Relaxed crystal structures

MgAl2SiN4 (I-42m), relaxed in HSE06:
{"group": "I-42m", "cell": {"a": 4.465, "c": 8.397}, "sites": [["Mg", "2a", 0, 0, 0], ["Al", "4d", 0, 0.5, 0.25], ["Si", "2b", 0, 0, 0.5], ["N", "8i", 0.2208, 0.2208, 0.3737]]}

MgAl2SiN4 (Pmn21), relaxed in HSE06:
{"group": "Pmn2_1", "cell": {"a": 6.322, "b": 5.326, "c": 4.975}, "sites": [["Al", "4b", 0.2486, 0.3323, 0], ["Mg", "2a", 0, 0.1616, 0.4905], ["Si", "2a", 0, 0.8209, 0.0031], ["N", "2a", 0, 0.7964, 0.3536], ["N", "2a", 0, 0.1421, 0.917], ["N", "4b", 0.2784, 0.3344, 0.3784]]}

CdAlSbTe (Pca21), relaxed in HSE06:
{"group": "Pca2_1", "cell": {"a": 7.751, "b": 9.008, "c": 7.334}, "sites": [["Al", "4a", 0.0843, 0.1142, 0], ["Cd", "4a", 0.0795, 0.6465, 0.0102], ["Sb", "4a", 0.0966, 0.1114, 0.3649], ["Te", "4a", 0.0668, 0.6334, 0.3993]]}
